Relaxed surfaces of Al3SiBC4 (R3m)

Miller indices refer to the conventional cell with roughly a = 3.3 Å, c = 31.4 Å. A slab's termination, or an adsorbate's site, needn't be the most stable one. Unless it was free, the lattice is the bulk crystal's, which may come from another functional.

A (0001) slab (6 Al, 2 B, 8 C and 2 Si atoms), relaxed in r2SCAN with the first 9 atoms held:
18
Lattice="3.3272 0 0 -1.6636 2.8815 0 0 0 32.7203" pbc="T T F"
C 1.664 0.96 12.934
Si 0 1.921 13.394
C 0 1.921 15.311
Al 1.664 0.96 15.36
Al 0 1.921 17.36
C 1.664 0.96 17.814
B 1.664 0.96 19.262
C 1.664 0.96 20.68
Al 0 0 21.251
Al 0 0 7.188
C 0 1.921 7.342
B 0 1.921 8.837
C 0 1.921 10.254
Al 1.664 0.96 10.864
C 0 0 23.306
Si 1.664 0.96 23.834
C 1.664 0.96 25.737
Al 0 0 25.879

A (11-20) slab (21 Al, 7 B, 28 C and 7 Si atoms), relaxed in r2SCAN:
63
Lattice="5.7629 0 0 1.921 10.4002 0 0 0 23.9017" pbc="T T F"
C 1.907 8.694 6.659
B 2.021 10.182 6.732
C 5.698 6.416 6.913
Al 1.924 6.559 6.886
Al 5.812 8.338 6.901
C 5.906 1.159 7.049
C 1.85 4.164 7.209
Al 1.738 2.185 7.272
Si 5.903 4.718 7.386
B 2.88 0.036 8.511
Al 2.787 8.59 8.451
C 4.768 8.982 8.461
C 2.944 1.449 8.631
Al 4.865 1.964 8.582
C 2.858 6.528 8.601
Al 4.747 6.697 8.614
C 4.768 4.082 8.725
Si 2.863 4.632 8.714
C 1.901 9.023 10.22
B 0.026 0.077 10.263
C 5.82 1.491 10.309
Al 1.965 2.09 10.312
C 1.92 4.162 10.345
Si 5.773 4.625 10.32
C 5.737 6.561 10.275
Al 1.905 6.713 10.269
Al 5.717 8.604 10.262
B 2.909 0.146 11.951
C 2.951 1.554 11.951
Al 4.859 2.109 11.951
C 4.799 4.207 11.951
Si 2.844 4.646 11.951
Al 4.782 6.523 11.951
C 2.855 6.576 11.951
Al 2.872 8.615 11.951
C 4.784 9.102 11.951
B 0.026 0.077 13.639
C 5.82 1.491 13.593
Al 1.965 2.09 13.59
C 1.92 4.162 13.557
Si 5.773 4.625 13.582
C 5.737 6.561 13.627
Al 1.905 6.713 13.633
Al 5.717 8.604 13.639
C 1.901 9.023 13.681
C 4.768 4.082 15.177
Si 2.863 4.632 15.188
C 2.944 1.449 15.271
Al 4.865 1.964 15.32
C 2.858 6.528 15.3
Al 4.747 6.697 15.288
B 2.88 0.036 15.391
C 4.768 8.982 15.441
Al 2.787 8.59 15.451
Si 5.903 4.718 16.515
Al 1.738 2.185 16.63
C 1.85 4.164 16.693
C 5.906 1.159 16.853
C 5.698 6.416 16.989
Al 1.924 6.559 17.015
Al 5.812 8.338 17.001
C 1.907 8.694 17.242
B 2.021 10.182 17.17

A (10-11) slab (12 Al, 4 B, 16 C and 4 Si atoms), relaxed in r2SCAN with the first 18 atoms held:
36
Lattice="3.3272 0 0 -1.6636 10.4444 0 0 0 24.0828" pbc="T T F"
Al 1.664 8.778 9.829
C 1.664 6.737 10.018
Si 1.664 4.828 10.194
C 1.664 1.727 10.48
B 1.664 0.316 10.611
C 0 9.318 10.744
Al 0 6.875 10.97
C 0 4.459 11.193
Al 0 2.384 11.384
Al 0 9.043 12.699
C 0 7.002 12.887
Si 0 5.093 13.063
C 0 1.992 13.35
B 0 0.581 13.48
C 1.664 9.583 13.613
Al 1.664 7.14 13.839
C 1.664 4.724 14.062
Al 1.664 2.649 14.254
Al -0.001 8.241 6.892
C 0 6.311 7.121
C 1.663 8.921 7.597
B 1.665 10.424 7.623
C 0 1.358 7.72
Si 0 4.617 7.663
Al 1.663 6.624 8.08
C 1.664 4.117 8.404
Al 1.663 1.989 8.506
Al 1.664 9.337 15.629
C 1.664 7.306 15.761
Si 1.664 5.415 15.903
C 1.664 2.125 16.333
B 1.664 0.666 16.565
C 0 9.681 16.619
C 0 5.033 16.688
Al 0 7.511 16.68
Al 0 3.08 16.79

A (10-14) slab (12 Al, 4 B, 16 C and 4 Si atoms), relaxed in r2SCAN with the first 14 atoms held:
36
Lattice="3.3272 0 0 0 11.0871 0 0 0 24.7127" pbc="T T F"
Al 0 3.245 10.366
C 0 8.094 10.622
C 1.664 10.775 10.656
Si 0 6.296 11.287
Al 1.664 8.473 11.506
C 1.664 6.198 12.347
C 0 3.375 12.366
Al 1.664 11.015 12.615
B 0 2.045 12.857
Al 1.664 4.243 13.069
C 1.664 9.092 13.325
C 0 0.686 13.359
Si 1.664 7.294 13.99
Al 0 9.472 14.209
C 0 1.468 7.082
B 0 0.099 7.32
Al 1.664 8.821 7.34
C 0 9.747 7.723
Al 1.664 2.057 7.781
C 1.664 6.994 7.923
Si 1.664 5.305 8.657
Al 0 7.264 8.845
C 1.664 2.402 9.737
C 0 5.209 9.704
Al 0 9.987 9.798
B 1.664 1.049 10.179
C 0 7.135 15.005
C 1.664 4.232 15.237
Al 0 0.951 15.365
Al 0 5.198 15.468
B 1.664 2.871 15.837
C 0 10.128 15.977
C 1.664 1.527 16.28
Si 0 8.336 16.658
Al 1.664 10.543 16.88
C 1.664 8.525 17.426
